Relaxed structures from a DFT study of atomic H adsorbed on Ni/Si-terminated NiSi(111) precovered with 2.6 Si per nm²

They can include metastable forms and reference structures, such as a clean host or a free molecule. Learned potentials proposed many of the starting structures, and made any amorphous part.

A slab (HNi42Si51), relaxed in rev-vdW-DF2 with the first 51 atoms held:
94
Lattice="12.2077 0 0 -3.6401 9.4845 0 0 0 22.5" pbc="T T F"
Si 10.925 0.632 6
Si 5.643 3.794 6
Si 0.36 6.955 6
Ni 10.224 2.833 6.214
Ni 4.942 5.995 6.214
Ni -0.341 9.156 6.214
Si 5.426 0.475 6.349
Si 0.144 3.637 6.349
Si 7.069 6.798 6.349
Si 1.746 1.488 6.425
Si 8.671 4.65 6.425
Si 3.389 7.811 6.425
Ni 3.874 2.291 6.56
Ni -1.409 5.453 6.56
Ni 5.516 8.614 6.56
Si 8.455 1.331 6.774
Si 3.172 4.492 6.774
Si -2.11 7.654 6.774
Ni 6.365 2.25 7.511
Ni 1.083 5.412 7.511
Ni 8.008 8.573 7.511
Ni -0.119 1.743 7.78
Ni 6.806 4.905 7.78
Ni 1.523 8.066 7.78
Si 9.998 2.662 8.517
Si 4.716 5.824 8.517
Si -0.567 8.985 8.517
Ni 2.372 1.702 8.731
Ni 9.297 4.863 8.731
Ni 4.015 8.025 8.731
Si 6.102 0.357 8.942
Si 4.499 2.505 8.866
Si 0.82 3.518 8.942
Si -0.783 5.667 8.866
Si 7.745 6.68 8.942
Si 6.142 8.828 8.866
Ni 8.229 1.16 9.077
Ni 2.947 4.321 9.077
Ni -2.336 7.483 9.077
Si 0.603 0.2 9.291
Si 7.528 3.361 9.291
Si 2.246 6.522 9.291
Ni 10.721 1.119 10.028
Ni 5.438 4.28 10.028
Ni 0.156 7.441 10.028
Ni 4.236 0.612 10.297
Ni -1.046 3.773 10.297
Ni 5.879 6.934 10.297
Si 2.147 1.531 11.033
Si 9.072 4.692 11.033
Si 3.789 7.854 11.033
Ni 6.748 0.558 11.201
Ni 1.446 3.73 11.229
Ni 8.379 6.894 11.235
Si 8.872 1.358 11.442
Si 5.181 2.374 11.448
Si 3.569 4.49 11.4
Si -0.092 5.55 11.445
Si -1.696 7.682 11.432
Si 6.805 8.698 11.477
Ni 0.376 0.021 11.607
Ni 7.307 3.178 11.604
Ni 2.032 6.364 11.636
Si -0.317 2.231 11.799
Si 6.64 5.391 11.785
Si 1.321 8.561 11.786
Ni 4.54 6.255 12.445
Ni 9.779 3.16 12.56
Ni -0.785 9.481 12.559
Ni 3.314 2.574 12.823
Ni -1.953 5.724 12.811
Ni 4.949 8.888 12.897
Si 6.507 0.375 13.478
Si 1.264 3.505 13.553
Si 8.178 6.671 13.565
Ni 5.703 2.491 13.735
Ni 0.457 5.643 13.731
Ni 7.35 8.789 13.748
Si 9.591 1.212 14.034
Ni -0.44 1.827 14.003
Si 7.869 2.941 14.002
Si 4.307 4.388 14.002
Ni 6.484 4.979 13.986
Si 2.629 6.125 14.026
Si -0.963 7.517 14.021
Ni 1.215 8.155 13.988
Si -2.693 9.244 13.991
Si -1.082 4.042 14.339
Si 5.769 7.154 14.314
Si 4.185 0.876 14.36
Si 2.006 1.687 14.902
Si 8.955 4.861 14.897
Si 3.633 8.088 14.907
H 3.61 8.754 16.255

A slab (HNi42Si51), relaxed in rev-vdW-DF2 with the first 51 atoms held:
94
Lattice="12.2077 0 0 -3.6401 9.4845 0 0 0 22.5" pbc="T T F"
Si 10.925 0.632 6
Si 5.643 3.794 6
Si 0.36 6.955 6
Ni 10.224 2.833 6.214
Ni 4.942 5.995 6.214
Ni -0.341 9.156 6.214
Si 5.426 0.475 6.349
Si 0.144 3.637 6.349
Si 7.069 6.798 6.349
Si 1.746 1.488 6.425
Si 8.671 4.65 6.425
Si 3.389 7.811 6.425
Ni 3.874 2.291 6.56
Ni -1.409 5.453 6.56
Ni 5.516 8.614 6.56
Si 8.455 1.331 6.774
Si 3.172 4.492 6.774
Si -2.11 7.654 6.774
Ni 6.365 2.25 7.511
Ni 1.083 5.412 7.511
Ni 8.008 8.573 7.511
Ni -0.119 1.743 7.78
Ni 6.806 4.905 7.78
Ni 1.523 8.066 7.78
Si 9.998 2.662 8.517
Si 4.716 5.824 8.517
Si -0.567 8.985 8.517
Ni 2.372 1.702 8.731
Ni 9.297 4.863 8.731
Ni 4.015 8.025 8.731
Si 6.102 0.357 8.942
Si 4.499 2.505 8.866
Si 0.82 3.518 8.942
Si -0.783 5.667 8.866
Si 7.745 6.68 8.942
Si 6.142 8.828 8.866
Ni 8.229 1.16 9.077
Ni 2.947 4.321 9.077
Ni -2.336 7.483 9.077
Si 0.603 0.2 9.291
Si 7.528 3.361 9.291
Si 2.246 6.522 9.291
Ni 10.721 1.119 10.028
Ni 5.438 4.28 10.028
Ni 0.156 7.441 10.028
Ni 4.236 0.612 10.297
Ni -1.046 3.773 10.297
Ni 5.879 6.934 10.297
Si 2.147 1.531 11.033
Si 9.072 4.692 11.033
Si 3.789 7.854 11.033
Ni 6.743 0.565 11.222
Ni 1.457 3.726 11.225
Ni 8.385 6.885 11.222
Si 8.88 1.351 11.431
Si 5.196 2.378 11.424
Si 3.586 4.512 11.406
Si -0.084 5.547 11.437
Si -1.689 7.677 11.431
Si 6.837 8.704 11.433
Ni 0.386 0.018 11.615
Ni 7.322 3.171 11.591
Ni 2.042 6.343 11.618
Si -0.315 2.23 11.796
Si 6.612 5.386 11.824
Si 1.334 8.557 11.795
Ni 9.78 3.156 12.56
Ni 4.514 6.292 12.552
Ni -0.78 9.475 12.56
Ni 3.333 2.538 12.795
Ni -1.943 5.712 12.799
Ni 4.975 8.884 12.793
Si 6.567 0.323 13.549
Si 1.283 3.485 13.548
Si 8.205 6.666 13.531
Ni 5.731 2.451 13.705
Ni 0.463 5.616 13.72
Ni 7.359 8.778 13.742
Si 4.3 4.321 13.943
Si 9.595 1.19 14.022
Ni -0.432 1.805 13.993
Si 7.879 2.927 13.996
Si 2.624 6.107 14.013
Si -0.956 7.495 14.018
Ni 1.22 8.121 13.996
Si -2.681 9.215 14
Ni 6.468 4.992 14.069
Si 4.213 0.848 14.34
Si -1.073 4.021 14.335
Si 5.8 7.234 14.334
Si 2.035 1.654 14.874
Si 8.963 4.851 14.875
Si 3.633 8.062 14.997
H 6.02 5.97 15.377
